Relaxed structures from a DFT study of Al(N(CH3)2)2 adsorbed on Al-terminated γ-TiAl(110)

They can include metastable forms and reference structures, such as a clean host or a free molecule. Learned potentials proposed many of the starting structures, and made any amorphous part.

A slab (Al49C4H12N2Ti36), relaxed in rev-vdW-DF2 with the first 48 atoms held:
103
Lattice="12.1905 0 0 -4.0635 11.2331 0 0 0 25" pbc="T T F"
Al 0 1.404 6
Al 4.064 1.404 6
Al 8.127 1.404 6
Al 0 4.212 6
Al 4.064 4.212 6
Al 8.127 4.212 6
Al 0 7.021 6
Al 4.064 7.021 6
Al 8.127 7.021 6
Al 0 9.829 6
Al 4.064 9.829 6
Al 8.127 9.829 6
Ti 2.032 0 7.404
Ti 6.095 0 7.404
Ti 10.159 0 7.404
Ti 2.032 2.808 7.404
Ti 6.095 2.808 7.404
Ti 10.159 2.808 7.404
Ti -2.032 5.617 7.404
Ti 2.032 5.617 7.404
Ti 6.095 5.617 7.404
Ti -2.032 8.425 7.404
Ti 2.032 8.425 7.404
Ti 6.095 8.425 7.404
Al 0 1.404 8.808
Al 4.064 1.404 8.808
Al 8.127 1.404 8.808
Al 0 4.212 8.808
Al 4.064 4.212 8.808
Al 8.127 4.212 8.808
Al 0 7.021 8.808
Al 4.064 7.021 8.808
Al 8.127 7.021 8.808
Al 0 9.829 8.808
Al 4.064 9.829 8.808
Al 8.127 9.829 8.808
Ti 2.032 0 10.212
Ti 6.095 0 10.212
Ti 10.159 0 10.212
Ti 2.032 2.808 10.212
Ti 6.095 2.808 10.212
Ti 10.159 2.808 10.212
Ti -2.032 5.617 10.212
Ti 2.032 5.617 10.212
Ti 6.095 5.617 10.212
Ti -2.032 8.425 10.212
Ti 2.032 8.425 10.212
Ti 6.095 8.425 10.212
Al 0.005 1.404 11.635
Al 4.058 1.403 11.634
Al 8.127 1.4 11.633
Al 0 4.216 11.633
Al 4.069 4.213 11.634
Al 8.122 4.213 11.635
Al 0.001 7.017 11.624
Al 4.074 7.02 11.646
Al 8.122 7.019 11.64
Al -0.01 9.829 11.646
Al 4.062 9.833 11.625
Al 8.132 9.831 11.64
Ti 2.021 2.822 13.038
Ti 6.107 2.795 13.038
Ti 10.159 2.808 13.039
Ti 2.064 5.627 13.045
Ti 10.139 5.621 13.048
Ti 2.032 8.425 13.004
Ti 2 11.224 13.044
Ti 6.115 11.228 13.048
Ti 6.082 5.622 13.078
Ti -2.042 8.43 13.059
Ti 6.106 8.419 13.059
Ti -2.018 11.228 13.079
Al 4.048 1.423 14.345
Al 4.079 4.193 14.345
Al -0.042 6.999 14.307
Al 4.105 9.851 14.307
Al 0.003 1.411 14.361
Al 8.133 1.394 14.351
Al -0.005 4.223 14.352
Al 8.124 4.205 14.361
Al 8.119 7.02 14.378
Al 8.135 9.829 14.378
Al 4.135 7.004 14.566
Al -0.07 9.845 14.566
Al 2.032 8.422 15.576
N 3.363 7.349 16.513
N 0.706 9.501 16.512
H 5.991 0.005 16.553
H 2.142 5.611 16.559
H -0.644 7.903 16.909
H 4.714 8.947 16.903
C 2.864 6.14 17.199
C 1.207 10.711 17.196
H 4.439 0.171 17.419
H 3.697 5.447 17.421
C 4.32 8.044 17.397
C -0.249 8.807 17.401
H 5.179 7.388 17.629
H -1.107 9.464 17.633
H 2.374 6.402 18.155
H 1.701 10.449 18.15
H 3.843 8.34 18.349
H 0.23 8.513 18.352

A slab (Al49C4H12N2Ti36), relaxed in rev-vdW-DF2 with the first 48 atoms held:
103
Lattice="12.1905 0 0 -4.0635 11.2331 0 0 0 25" pbc="T T F"
Al 0 1.404 6
Al 4.064 1.404 6
Al 8.127 1.404 6
Al 0 4.212 6
Al 4.064 4.212 6
Al 8.127 4.212 6
Al 0 7.021 6
Al 4.064 7.021 6
Al 8.127 7.021 6
Al 0 9.829 6
Al 4.064 9.829 6
Al 8.127 9.829 6
Ti 2.032 0 7.404
Ti 6.095 0 7.404
Ti 10.159 0 7.404
Ti 2.032 2.808 7.404
Ti 6.095 2.808 7.404
Ti 10.159 2.808 7.404
Ti -2.032 5.617 7.404
Ti 2.032 5.617 7.404
Ti 6.095 5.617 7.404
Ti -2.032 8.425 7.404
Ti 2.032 8.425 7.404
Ti 6.095 8.425 7.404
Al 0 1.404 8.808
Al 4.064 1.404 8.808
Al 8.127 1.404 8.808
Al 0 4.212 8.808
Al 4.064 4.212 8.808
Al 8.127 4.212 8.808
Al 0 7.021 8.808
Al 4.064 7.021 8.808
Al 8.127 7.021 8.808
Al 0 9.829 8.808
Al 4.064 9.829 8.808
Al 8.127 9.829 8.808
Ti 2.032 0 10.212
Ti 6.095 0 10.212
Ti 10.159 0 10.212
Ti 2.032 2.808 10.212
Ti 6.095 2.808 10.212
Ti 10.159 2.808 10.212
Ti -2.032 5.617 10.212
Ti 2.032 5.617 10.212
Ti 6.095 5.617 10.212
Ti -2.032 8.425 10.212
Ti 2.032 8.425 10.212
Ti 6.095 8.425 10.212
Al 0.004 1.412 11.637
Al 4.059 1.409 11.633
Al 8.127 1.393 11.627
Al 0.006 4.223 11.638
Al 4.059 4.226 11.636
Al 8.126 4.205 11.623
Al 8.128 7.016 11.625
Al 0.001 9.822 11.625
Al 4.058 9.817 11.627
Al 8.131 9.839 11.625
Al -0.004 7.019 11.661
Al 4.067 7.021 11.665
Ti 2.033 0.012 13.045
Ti 6.11 2.793 13.024
Ti 10.135 2.793 13.031
Ti 6.123 5.613 13.05
Ti -2.065 8.426 13.034
Ti 6.14 8.425 13.041
Ti 2.023 11.224 13.014
Ti 6.102 11.227 13.046
Ti 2.04 2.837 13.056
Ti 10.131 5.606 13.05
Ti 2.032 5.666 13.141
Ti 2.02 8.402 13.123
Al -0.034 4.197 14.326
Al 4.101 4.202 14.329
Al -0.016 9.827 14.314
Al 4.072 9.817 14.307
Al -0.002 1.414 14.351
Al 4.071 1.4 14.353
Al 8.121 1.378 14.352
Al 8.123 4.191 14.362
Al 8.132 7.018 14.386
Al 8.136 9.842 14.364
Al -0.24 6.99 14.564
Al 4.3 6.991 14.563
Al 2.029 7.736 15.634
N 0.38 7.211 16.555
N 3.678 7.214 16.554
H 0.897 5.162 16.805
H 3.16 5.165 16.804
H -0.319 9.213 16.809
H 4.378 9.215 16.809
C 0.34 5.954 17.328
C 3.717 5.956 17.327
C -0.349 8.239 17.324
C 4.408 8.241 17.323
H -1.411 7.958 17.441
H 5.471 7.96 17.439
H -0.703 5.611 17.451
H 4.76 5.613 17.451
H 0.779 6.091 18.332
H 3.277 6.094 18.331
H 0.094 8.368 18.327
H 3.966 8.37 18.328
